Relaxed structures: In0.5625Al0.4375P/Al0.375Ga0.625As on In0.4375Ga0.5625P(001)

Each layer is strained to the substrate's lattice, and an alloy is one quasirandom cell.

Bulk In0.5625Al0.4375P, strained in its (001) plane (7 Al, 9 In and 16 P atoms), relaxed in r2SCAN+rVV10:
32
Lattice="7.9649 0 0 0 7.9649 0 0 0 11.512" pbc="T T T"
Al 4.017 4.014 0.768
In 7.931 4.015 0.776
In 4.018 7.928 0.774
In 7.927 7.923 0.779
P 2.091 4.097 2.136
P 5.873 3.984 2.25
P 1.99 7.858 2.278
P 5.971 0 2.391
In 2.006 2.043 3.625
Al 5.958 2.039 3.63
Al 2.006 5.925 3.617
Al 5.958 5.927 3.623
P 3.982 5.871 4.947
P 7.963 5.858 4.923
P 7.855 2.098 5.035
P 4.094 2.09 5.061
Al 4.013 4.016 6.42
Al 7.933 4.014 6.416
In 4.017 7.929 6.419
In 7.925 7.928 6.417
P 1.992 3.987 7.682
P 5.972 4.099 7.799
P 1.998 0.004 7.887
P 5.96 7.861 8.004
In 5.954 2.05 9.327
In 2.016 2.054 9.326
In 2.014 5.918 9.327
Al 5.957 5.924 9.327
P 7.858 5.959 10.703
P 0.003 1.995 10.82
P 4.096 5.858 10.795
P 3.984 2.098 10.911

Bulk Al0.375Ga0.625As, strained in its (001) plane (Al0.375Ga0.625As), relaxed in r2SCAN+rVV10:
{"group": "Pm", "cell": {"a": 7.965, "b": 7.965, "c": 11.358, "beta": 90.0}, "sites": [["Al", "1a", 0.0001, 0, 0.5627], ["Al", "1a", 0.4998, 0, 0.5623], ["Al", "1a", 0.9995, 0, 0.0623], ["Al", "1b", 0.0003, 0.5, 0.563], ["Al", "2c", 0.25, 0.2502, 0.3126], ["As", "1a", 0.2499, 0, 0.4375], ["As", "1a", 0.2499, 0, 0.9376], ["As", "1a", 0.75, 0, 0.4375], ["As", "1a", 0.75, 0, 0.9373], ["As", "1b", 0.25, 0.5, 0.4377], ["As", "1b", 0.2501, 0.5, 0.9377], ["As", "1b", 0.75, 0.5, 0.9375], ["As", "1b", 0.7502, 0.5, 0.4377], ["As", "2c", 0.0002, 0.2499, 0.1874], ["As", "2c", 0.4997, 0.25, 0.1872], ["As", "2c", 0.5002, 0.2498, 0.6875], ["As", "2c", 0.9999, 0.25, 0.6876], ["Ga", "1a", 0.5004, 0, 0.0621], ["Ga", "1b", 0.5002, 0.5, 0.5628], ["Ga", "1b", 0.5004, 0.5, 0.0623], ["Ga", "1b", 0.9997, 0.5, 0.0624], ["Ga", "2c", 0.2502, 0.2502, 0.8127], ["Ga", "2c", 0.7497, 0.2502, 0.3121], ["Ga", "2c", 0.7498, 0.2502, 0.8127]]}

A superlattice of the two layers (20 Al, 24 As, 15 Ga, 13 In and 24 P atoms), relaxed in r2SCAN:
96
Lattice="7.9649 0 0 0 7.9649 0 0 0 34.3068" pbc="T T T"
Al 4.001 4 0.749
In 7.943 3.995 0.735
In 4.004 7.948 0.787
In 7.941 7.945 0.792
P 2.086 4.08 2.129
P 5.877 3.981 2.212
P 1.99 7.875 2.304
P 5.971 0.006 2.386
Al 5.958 2.045 3.623
Al 2.005 5.92 3.608
Al 5.958 5.924 3.606
In 2.006 2.049 3.651
P 3.985 5.866 4.937
P 7.961 5.855 4.915
P 7.846 2.102 5.042
P 4.103 2.094 5.067
Al 4.015 4.019 6.422
Al 7.93 4.018 6.418
In 4.019 7.925 6.419
In 7.922 7.925 6.419
P 1.992 3.99 7.682
P 5.972 4.102 7.8
P 1.998 0.004 7.892
P 5.959 7.861 8.012
In 2.015 2.06 9.334
In 5.955 2.057 9.332
In 2.013 5.915 9.336
Al 5.958 5.92 9.333
P 7.855 5.943 10.712
P 0.002 2.009 10.834
P 4.099 5.846 10.801
P 3.986 2.11 10.923
Al 4.019 4.017 12.313
In 7.925 4.018 12.33
In 4.021 7.925 12.272
In 7.922 7.92 12.281
P 2.095 4.107 13.69
P 5.866 3.988 13.821
P 1.992 7.845 13.759
P 5.968 7.963 13.89
In 2.01 2.01 15.118
Al 5.953 2.008 15.164
Al 2.011 5.957 15.156
Al 5.953 5.96 15.171
P 7.876 2.005 16.547
P 0.002 5.956 16.472
P 3.981 5.977 16.515
P 4.069 1.991 16.587
Ga 7.95 4 17.848
Al 7.95 7.947 17.818
Ga 3.996 4.002 17.862
Ga 3.996 7.951 17.869
As 1.977 0.002 19.25
As 1.987 3.979 19.263
As 5.976 3.996 19.295
As 5.988 7.95 19.282
Al 1.989 1.989 20.685
Al 5.975 1.99 20.692
Ga 1.989 5.972 20.68
Ga 5.975 5.973 20.713
As 0.002 1.988 22.113
As 3.98 1.987 22.109
As 0.008 5.975 22.124
As 3.974 5.979 22.12
Al 0.003 0.002 23.541
Al 3.98 0.004 23.544
Al 0.003 3.979 23.532
Ga 3.98 3.982 23.539
As 1.987 3.981 24.96
As 5.978 3.983 24.956
As 1.99 7.964 24.961
As 5.975 7.963 24.956
Ga 1.99 1.991 26.382
Ga 5.975 1.991 26.382
Ga 1.99 5.972 26.384
Ga 5.975 5.972 26.383
As 0.002 1.982 27.81
As 3.981 1.991 27.794
As 0.001 5.98 27.812
As 3.982 5.973 27.799
Ga 3.981 0.001 29.214
Ga 0.003 3.981 29.219
Ga 3.981 3.981 29.212
Al 0.003 7.963 29.249
As 5.955 0.012 30.65
As 1.997 3.973 30.644
As 5.969 3.967 30.63
As 2.012 0.006 30.663
Ga 5.95 5.964 32.036
Al 2.02 1.997 32.093
Al 5.947 1.998 32.087
Ga 2.019 5.964 32.068
As 7.964 1.97 33.441
As 7.95 5.988 33.408
As 3.986 2.083 33.548
As 4.004 5.885 33.509
